Relaxed structures: Fm-3m SrF2(110) on I4/mmm CaO2(001)

4 cells of SrF2(110) on 9 of CaO2(001), with [1-11] along [100]; the film is strained by +4.1% and −1.8% in the plane and −0.8% along its normal. The learned potential PET-MAD placed the film on the substrate, for up to three pairs of terminations. DFT then relaxed up to 6 Å on each side of the interface, with the rest of the substrate held and the rest of the film rigid, and the same atoms of each slab alone.

The interface (54 Ca, 72 F, 108 O and 36 Sr atoms), relaxed in r2SCAN+rVV10:
270
Lattice="-9.8194 0 0 -3.2731 -9.8194 0 0 0 50.4" pbc="T T F"
O -9.822 -6.555 6.845
O -6.549 -6.555 6.845
O -3.276 -6.555 6.845
O -9.822 -3.282 6.845
O -6.549 -3.282 6.845
O -3.276 -3.282 6.845
O -6.549 -0.009 6.845
O -3.276 -0.009 6.845
O -0.003 -0.009 6.845
Ca -11.459 -8.19 7.667
Ca -8.185 -8.19 7.667
Ca -4.912 -8.19 7.667
Ca -8.185 -4.917 7.667
Ca -4.912 -4.917 7.667
Ca -1.639 -4.917 7.667
Ca -8.185 -1.644 7.667
Ca -4.912 -1.644 7.667
Ca -1.639 -1.644 7.667
O -9.82 -6.552 8.354
O -6.546 -6.552 8.354
O -3.273 -6.552 8.354
O -9.82 -3.279 8.354
O -6.546 -3.279 8.354
O -3.273 -3.279 8.354
O -9.82 -0.006 8.354
O -6.546 -0.006 8.354
O -3.273 -0.006 8.354
O -11.47 -8.178 10.207
O -8.197 -8.178 10.207
O -4.924 -8.178 10.207
O -8.197 -4.905 10.207
O -4.924 -4.905 10.207
O -1.651 -4.905 10.207
O -8.197 -1.632 10.207
O -4.924 -1.632 10.207
O -1.651 -1.632 10.207
Ca -9.829 -6.545 10.969
Ca -6.556 -6.545 10.969
Ca -3.283 -6.545 10.969
Ca -9.829 -3.272 10.969
Ca -6.556 -3.272 10.969
Ca -3.283 -3.272 10.969
Ca -6.556 0.001 10.969
Ca -3.283 0.001 10.969
Ca -0.01 0.001 10.969
O -11.456 -8.183 11.704
O -8.183 -8.183 11.704
O -4.91 -8.183 11.704
O -8.183 -4.91 11.704
O -4.91 -4.91 11.704
O -1.637 -4.91 11.704
O -8.183 -1.637 11.704
O -4.91 -1.637 11.704
O -1.637 -1.637 11.704
O -9.819 -6.546 13.518
O -6.546 -6.546 13.518
O -3.273 -6.546 13.518
O -9.819 -3.273 13.518
O -6.546 -3.273 13.518
O -3.273 -3.273 13.518
O -6.546 0 13.518
O -3.273 0 13.518
O 0 0 13.518
Ca -11.456 -8.183 14.27
Ca -8.183 -8.183 14.27
Ca -4.91 -8.183 14.27
Ca -8.183 -4.91 14.27
Ca -4.91 -4.91 14.27
Ca -1.637 -4.91 14.27
Ca -8.183 -1.637 14.27
Ca -4.91 -1.637 14.27
Ca -1.637 -1.637 14.27
O -9.819 -6.546 15.021
O -6.546 -6.546 15.021
O -3.273 -6.546 15.021
O -9.819 -3.273 15.021
O -6.546 -3.273 15.021
O -3.273 -3.273 15.021
O -6.546 0 15.021
O -3.273 0 15.021
O 0 0 15.021
O -11.456 -8.183 16.835
O -8.183 -8.183 16.835
O -4.91 -8.183 16.835
O -8.183 -4.91 16.835
O -4.91 -4.91 16.835
O -1.637 -4.91 16.835
O -8.183 -1.637 16.835
O -4.91 -1.637 16.835
O -1.637 -1.637 16.835
Ca -9.819 -6.546 17.586
Ca -6.546 -6.546 17.586
Ca -3.273 -6.546 17.586
Ca -9.819 -3.273 17.586
Ca -6.546 -3.273 17.586
Ca -3.273 -3.273 17.586
Ca -6.546 0 17.586
Ca -3.273 0 17.586
Ca 0 0 17.586
O -11.456 -8.183 18.338
O -8.183 -8.183 18.338
O -4.91 -8.183 18.338
O -8.183 -4.91 18.338
O -4.91 -4.91 18.338
O -1.637 -4.91 18.338
O -8.183 -1.637 18.338
O -4.91 -1.637 18.338
O -1.637 -1.637 18.338
O -9.819 -6.546 20.152
O -6.546 -6.546 20.152
O -3.273 -6.546 20.152
O -9.819 -3.273 20.152
O -6.546 -3.273 20.152
O -3.273 -3.273 20.152
O -6.546 0 20.152
O -3.273 0 20.152
O 0 0 20.152
Ca -11.46 -8.188 20.742
Ca -1.624 -1.656 20.711
Ca -8.177 -8.155 20.833
Ca -4.909 -4.915 20.84
Ca -8.18 -1.626 20.893
Ca -4.902 -8.205 21.043
Ca -8.188 -4.981 21.048
Ca -11.453 -4.938 21.04
Ca -4.88 -1.692 21.005
O -9.835 -9.776 21.637
O -9.832 -6.625 21.647
O -3.265 -6.597 21.633
O -6.58 -3.313 21.646
O -9.812 -3.238 21.638
O -3.214 -0.071 21.629
O -6.521 -6.571 21.651
O -3.223 -3.29 21.652
O -9.795 -0.025 21.655
O -5.042 -1.476 23.383
O -5.258 -7.881 23.545
O -11.14 -5.367 23.506
O -7.96 -4.885 23.65
O -8.23 -1.694 23.743
O -8.285 -8.008 23.752
O -4.475 -4.514 23.761
Ca -6.566 -9.791 23.889
Ca -3.341 -6.543 23.925
Ca -9.901 -3.425 23.918
Ca -9.853 -9.78 23.989
O -11.72 -8.397 24.11
Ca -6.395 -3.255 24.074
O -1.726 -1.773 24.214
Ca -6.659 -6.533 24.843
O -4.995 -8.373 24.944
O -1.708 -4.941 24.888
O -4.816 -1.569 24.852
Ca -9.998 -6.739 24.999
O -4.878 -5.013 25.127
O -8.448 -4.925 25.071
O -7.734 -1.571 25.149
O -8.193 -8.39 25.208
Ca -3.235 -3.21 25.408
Ca -9.724 -0.205 25.433
O -11.894 -7.923 25.517
O -1.166 -2.105 25.571
F -5.944 -6.665 27.151
Sr -3.338 -6.599 27.328
F -10.441 -6.37 27.253
F -4.022 -1.775 27.258
Sr -6.633 -9.07 27.407
F -4.153 -9.021 27.361
F -2.534 -4.217 27.366
Sr -9.818 -3.94 27.363
Sr -6.581 -1.621 27.45
F -9.064 -1.485 27.428
F -7.411 -3.884 27.506
F -9.006 -9.203 27.578
F -12.324 -7.749 29.296
Sr -9.844 -7.742 29.315
F -7.345 -7.743 29.348
F -4.146 -5.366 29.298
Sr -6.608 -5.31 29.291
F -9.077 -5.294 29.361
F -5.734 -2.852 29.403
Sr -3.304 -2.889 29.361
F -10.659 -2.831 29.365
Sr -9.874 -0.389 29.405
F -7.423 -0.391 29.442
F -2.55 -0.44 29.374
F -9.055 -8.993 31.372
Sr -6.597 -8.987 31.396
F -4.115 -8.953 31.388
F -10.663 -6.53 31.372
F -5.793 -6.549 31.372
Sr -3.32 -6.538 31.381
Sr -9.851 -4.094 31.39
F -7.376 -4.076 31.364
F -2.523 -4.125 31.369
F -9.075 -1.663 31.406
Sr -6.582 -1.631 31.401
F -4.097 -1.616 31.393
F -12.335 -7.781 33.402
Sr -9.86 -7.768 33.402
F -7.386 -7.754 33.401
F -9.062 -5.326 33.402
Sr -6.587 -5.313 33.402
F -4.113 -5.299 33.401
F -5.789 -2.871 33.402
Sr -3.314 -2.858 33.402
F -10.659 -2.845 33.401
Sr -9.86 -0.403 33.402
F -7.386 -0.39 33.401
F -2.516 -0.416 33.402
F -9.062 -9.008 35.427
Sr -6.587 -8.995 35.426
F -4.113 -8.982 35.426
F -5.789 -6.553 35.427
F -10.659 -6.527 35.426
Sr -3.314 -6.54 35.426
Sr -9.86 -4.085 35.426
F -7.386 -4.072 35.426
F -2.516 -4.099 35.427
F -9.062 -1.644 35.427
Sr -6.587 -1.631 35.426
F -4.113 -1.617 35.426
F -7.386 -7.754 37.45
F -4.113 -5.299 37.45
F -10.659 -2.845 37.45
F -7.386 -0.39 37.45
F -12.335 -7.781 37.451
Sr -9.86 -7.768 37.451
F -9.062 -5.326 37.451
Sr -6.587 -5.313 37.451
F -5.789 -2.871 37.451
Sr -3.314 -2.858 37.451
Sr -9.86 -0.403 37.451
F -2.516 -0.416 37.451
F -9.064 -9.01 39.487
Sr -6.587 -8.995 39.45
F -4.109 -8.985 39.488
F -5.791 -6.555 39.487
F -10.655 -6.53 39.488
Sr -3.313 -6.54 39.45
Sr -9.86 -4.085 39.45
F -7.382 -4.075 39.488
F -2.518 -4.1 39.487
F -9.064 -1.645 39.487
Sr -6.587 -1.63 39.45
F -4.109 -1.62 39.488
F -12.33 -7.783 41.472
F -7.394 -7.752 41.471
F -9.057 -5.329 41.472
F -4.121 -5.297 41.471
F -5.784 -2.874 41.472
F -10.667 -2.842 41.471
F -7.394 -0.387 41.471
F -2.511 -0.419 41.472
Sr -9.863 -7.768 41.57
Sr -6.59 -5.314 41.57
Sr -3.316 -2.859 41.57
Sr -9.863 -0.404 41.57
Sr -6.588 -8.996 43.358
Sr -3.315 -6.541 43.358
Sr -9.862 -4.087 43.358
Sr -6.589 -1.632 43.358
F -9.022 -9.108 43.497
F -4.153 -8.883 43.499
F -5.749 -6.653 43.497
F -10.7 -6.428 43.499
F -2.476 -4.198 43.497
F -7.427 -3.973 43.499
F -9.022 -1.744 43.497
F -4.153 -1.518 43.499

The strained slab of Fm-3m SrF2(110) alone (72 F and 36 Sr atoms), relaxed in r2SCAN+rVV10:
108
Lattice="-9.8194 0 0 -3.2731 -9.8194 0 0 0 30.24" pbc="T T F"
F -4.142 -8.899 7.049
F -7.416 -3.99 7.046
F -9.011 -9.126 7.051
F -5.737 -6.671 7.052
F -10.687 -6.446 7.051
F -2.465 -4.215 7.051
F -9.011 -1.761 7.051
F -4.141 -1.536 7.052
Sr -6.577 -9.013 7.189
Sr -3.303 -6.559 7.189
Sr -9.851 -4.103 7.189
Sr -6.576 -1.649 7.189
Sr -9.851 -7.785 8.976
Sr -6.578 -5.329 8.974
Sr -3.304 -2.876 8.978
Sr -9.85 -0.42 8.975
F -12.319 -7.802 9.075
F -7.383 -7.769 9.075
F -9.045 -5.345 9.075
F -4.109 -5.316 9.076
F -10.656 -2.859 9.077
F -5.771 -2.893 9.075
F -7.381 -0.405 9.075
F -2.498 -0.436 9.075
F -9.054 -9.025 11.061
Sr -6.578 -9.013 11.097
F -4.099 -9 11.062
F -5.781 -6.57 11.061
Sr -3.305 -6.559 11.098
F -10.646 -6.545 11.061
Sr -9.85 -4.104 11.097
F -7.372 -4.09 11.062
F -2.508 -4.116 11.062
F -9.053 -1.66 11.061
Sr -6.578 -1.649 11.097
F -4.099 -1.636 11.061
F -12.324 -7.798 13.098
Sr -9.85 -7.785 13.098
F -7.376 -7.771 13.097
F -9.051 -5.343 13.098
Sr -6.577 -5.33 13.098
F -4.103 -5.316 13.097
F -10.649 -2.861 13.097
F -5.778 -2.888 13.098
Sr -3.303 -2.875 13.098
Sr -9.85 -0.42 13.098
F -7.376 -0.406 13.097
F -2.505 -0.433 13.098
F -9.051 -9.025 15.122
Sr -6.577 -9.012 15.122
F -4.103 -8.998 15.121
F -5.778 -6.57 15.122
Sr -3.303 -6.557 15.122
F -10.649 -6.544 15.121
Sr -9.85 -4.102 15.122
F -7.376 -4.089 15.121
F -2.505 -4.115 15.122
F -9.051 -1.661 15.122
Sr -6.577 -1.647 15.122
F -4.103 -1.634 15.121
F -12.324 -7.798 17.146
Sr -9.85 -7.785 17.146
F -7.376 -7.771 17.145
F -9.051 -5.343 17.146
Sr -6.577 -5.33 17.146
F -4.103 -5.316 17.145
F -10.649 -2.861 17.145
F -5.778 -2.888 17.146
Sr -3.303 -2.875 17.146
Sr -9.85 -0.42 17.146
F -7.376 -0.406 17.145
F -2.505 -0.433 17.146
Sr -6.576 -9.011 19.146
Sr -3.303 -6.556 19.146
Sr -9.849 -4.102 19.146
Sr -6.576 -1.647 19.146
F -9.053 -9.026 19.183
F -4.098 -9.001 19.183
F -5.78 -6.572 19.183
F -10.645 -6.546 19.183
F -7.372 -4.092 19.183
F -2.507 -4.117 19.183
F -9.053 -1.662 19.183
F -4.098 -1.637 19.183
F -12.32 -7.8 21.168
F -7.384 -7.769 21.167
F -9.046 -5.345 21.168
F -4.11 -5.314 21.167
F -10.657 -2.859 21.167
F -5.773 -2.89 21.168
F -7.383 -0.404 21.167
F -2.5 -0.436 21.168
Sr -9.852 -7.785 21.266
Sr -6.579 -5.33 21.266
Sr -3.306 -2.876 21.266
Sr -9.852 -0.421 21.266
Sr -6.578 -9.013 23.054
Sr -3.305 -6.558 23.054
Sr -9.851 -4.103 23.054
Sr -6.578 -1.648 23.054
F -9.011 -9.125 23.192
F -4.143 -8.899 23.194
F -5.738 -6.67 23.192
F -10.689 -6.444 23.194
F -2.465 -4.215 23.192
F -7.416 -3.99 23.194
F -9.011 -1.76 23.192
F -4.143 -1.535 23.194
